Orthorhombic SrMn3O4 from first principles

SrMn3O4 was derived from SrCu3O4 (Cmmm; itself a constructed crystal) by replacing Cu by Mn.

r2SCAN: meta-GGA DFT (our DFT code), gave the structure
PBEsol: plane-wave DFT (our DFT code), relaxed for itself

Computing times, on virtual CPUs of a shared AMD EPYC server
Method | k-points | One run
r2SCAN (our DFT code) | 8×8×11 | 2.6 min on 1 CPU
r2SCAN (VASP) | 8×8×11 | not given
PBEsol (our DFT code) | 8×8×11 | 80 s on 1 CPU
r2SCAN-L (VASP) | 8×8×11 | not given
r2SCAN+rVV10 (our DFT code) | 8×8×11 | 87 s on 1 CPU
HSE06 (VASP) | 5×5×6 | not given
PBEsol+DMFT (w2dynamics) | 10×8×8 | not given
One run is the wall time to compute the 8-atom cell from scratch, at fixed geometry with those k-points, plus any analysis of its bands, orbitals and charges, which differs between methods. DMFT's k-points and times are for primitive cells, which can have fewer atoms, and one run covers its bands and all the iterations of its loop.

A machine-learned potential finds that this structure, once disturbed, distorts and gains at least 125 meV per atom. r2SCAN tends to overstate a metal's moments. The formation energy's elemental references include antiferromagnetic fcc Mn. Bulk SrMn3O4 was computed with parallel spins. At its relaxed geometry under PBEsol, the lower of two antiparallel starts ends about 75 meV per magnetic atom higher, and no other order was tried. That test may not hold for r2SCAN, which finds much larger moments.

data_SrMn3O4
_symmetry_space_group_name_H-M 'Cmmm'
_symmetry_Int_Tables_number 65
_cell_length_a 5.595
_cell_length_b 11.254
_cell_length_c 3.466
_cell_angle_alpha 90
_cell_angle_beta 90
_cell_angle_gamma 90
loop_
_atom_site_label
_atom_site_fract_x
_atom_site_fract_y
_atom_site_fract_z
O1 0.2478 0.1297 0.5
Mn1 0 0.5 0.5
Mn2 0 0.2493 0.5
Sr1 0 0 0

Method | Formation energy (eV/atom) | Spin moment per atom (μB) | Volume per atom (Å³) | Bulk modulus (GPa)
r2SCAN | −2.026 | 1.44 | 13.64 | n/a
PBEsol | −1.657 | 1.27 | 12.86 | 85

It has no band gap in r2SCAN, and the states at the Fermi level are mainly Mn d. The machine-learned potential MACE-MPA-0 disagrees on the volume per atom, giving 15.36 Å³. The hybrid HSE06 in our DFT code has no result, as its electronic state failed the program's own checks. The hybrid HSE12s in our DFT code has no result, as its electronic state failed the program's own checks. Dynamical mean-field theory (PBEsol+DMFT in w2dynamics; U = 6.8 eV and J = 0.76 eV on Mn d; a static U of 8 eV on O p) describes the paramagnet at 600 K. Such results depend on U and J, and a gap is typically 0.6 eV off. The paramagnet is an insulator, whose states are 51% Mn d just below the gap and 56% just above. It has a gap of about 0.9 eV and unscreened d moments of up to 4.8 μB.

At 0 K, PBEsol finds no imaginary vibration at the zone centre, though the machine-learned potential MACE-MPA-0 finds it unstable, with imaginary vibration in a supercell of 64 atoms (down to 51i cm⁻¹).